Relaxed structures: Ge/Si0.875Sn0.125 on Ge(110)

Each layer is strained to the substrate's lattice, and an alloy is one quasirandom cell.

A superlattice of the two layers (Ge64Si56Sn8), relaxed in r2SCAN:
128
Lattice="7.9903 0 0 0 11.3 0 0 0 31.6182" pbc="T T T"
Ge 0.023 0.046 0.955
Ge 3.997 0.093 0.997
Ge 2.023 4.125 1.03
Ge 5.974 4.168 0.983
Ge 3.988 5.612 0.957
Ge 2.038 9.898 0.992
Ge 0.011 5.508 1.114
Ge 5.986 10.013 1.15
Ge 0.028 1.408 3.002
Ge 5.988 2.791 3.01
Ge 0.015 7.04 3.023
Ge 3.993 7.043 2.969
Ge 2.006 8.482 3.001
Ge 5.998 8.458 3.031
Ge 3.981 1.407 3.054
Ge 2.015 2.823 3.082
Ge 6.002 4.231 5.001
Ge 2 4.256 5.047
Ge 0.001 5.662 5.044
Ge 4.006 5.654 5.001
Ge 1.998 9.86 5.025
Ge 6.002 9.85 5.043
Ge 0.003 11.279 5.001
Ge 4.003 11.261 5.025
Ge 0.003 1.397 7.008
Ge 3.999 1.394 7.016
Ge 2.002 2.814 7.024
Ge 5.995 2.815 7.008
Ge 4.003 7.05 7.021
Ge -0.001 7.05 7.05
Ge 2 8.458 7.029
Ge 5.998 8.463 7.05
Ge 2 4.218 9.027
Ge 5.993 4.217 9.022
Ge 0.001 5.63 9.036
Ge 3.997 5.634 9.024
Ge 2 9.875 9.024
Ge 5.993 9.88 9.037
Ge 0.001 11.292 9.023
Ge 3.996 11.293 9.028
Ge 3.995 1.399 11.033
Ge 7.988 1.399 11.032
Ge 1.997 2.81 11.023
Ge 5.99 2.815 11.032
Ge 3.996 7.047 11.033
Ge 7.986 7.047 11.031
Ge 1.996 8.462 11.024
Ge 5.991 8.468 11.032
Ge 1.994 4.219 13.015
Ge 5.988 4.215 13.046
Ge 3.99 5.641 13.044
Ge 7.988 5.638 13.029
Ge 1.994 9.875 13.021
Ge 5.988 9.875 13.032
Ge 3.99 11.298 13.04
Ge 7.988 11.298 13.045
Ge 1.993 2.849 15.039
Ge 0.001 7.04 15.035
Ge 1.99 8.492 15.039
Ge 5.989 8.467 15.032
Ge 0.004 1.389 15.076
Ge 3.979 1.386 15.068
Ge 5.985 2.818 15.07
Ge 3.983 7.041 15.067
Si 1.989 4.285 16.972
Si 5.989 4.279 16.99
Si 4.004 5.619 17.021
Si 7.97 5.625 16.976
Si 1.988 9.896 16.996
Si 5.988 9.903 16.953
Si 4 11.234 17.001
Si 7.971 11.247 17.018
Si 1.997 2.701 18.712
Si 4.018 1.454 18.817
Si 7.937 7.086 18.838
Si 1.989 8.359 18.798
Si 7.952 1.451 18.86
Si 5.974 2.848 18.869
Si 4.029 7.089 18.896
Si 5.983 8.52 18.853
Si 7.876 5.604 20.671
Si 5.971 10.074 20.675
Si 7.898 0.144 20.833
Si 4.084 0.185 20.797
Sn 2.01 4.182 20.779
Si 5.958 4.228 20.83
Si 4.079 5.714 20.84
Sn 2.019 9.946 20.819
Si 4.028 1.439 22.834
Si 7.951 1.435 22.84
Si 5.99 2.857 22.824
Sn 0.073 6.985 22.796
Si 3.935 6.982 22.838
Sn 5.887 8.615 22.77
Si 1.992 2.733 22.903
Si 2.126 8.472 22.905
Si 0 0.002 24.762
Si 4.006 0.024 24.779
Si 2.009 4.194 24.781
Si 5.975 4.231 24.762
Si 3.998 5.598 24.77
Si 2.024 9.91 24.772
Si 7.983 5.505 24.86
Si 5.985 10.029 24.861
Si 4.009 1.461 26.646
Si 7.974 1.456 26.647
Si 2.011 2.709 26.585
Si 4.028 7.087 26.65
Si 7.952 7.074 26.64
Si 1.996 8.374 26.59
Si 5.97 2.831 26.662
Si 5.99 8.516 26.66
Si 7.874 5.631 28.503
Si 5.982 10.046 28.503
Si 4.094 0.149 28.591
Si 7.901 0.123 28.606
Sn 2.009 4.22 28.622
Si 5.967 4.243 28.603
Si 4.091 5.725 28.609
Sn 2.019 9.929 28.637
Si 7.95 1.445 30.585
Si 4.042 1.452 30.592
Si 5.997 2.852 30.576
Sn 0.064 6.995 30.634
Si 3.951 6.993 30.601
Sn 5.889 8.624 30.619
Si 1.998 2.701 30.697
Si 2.132 8.438 30.71
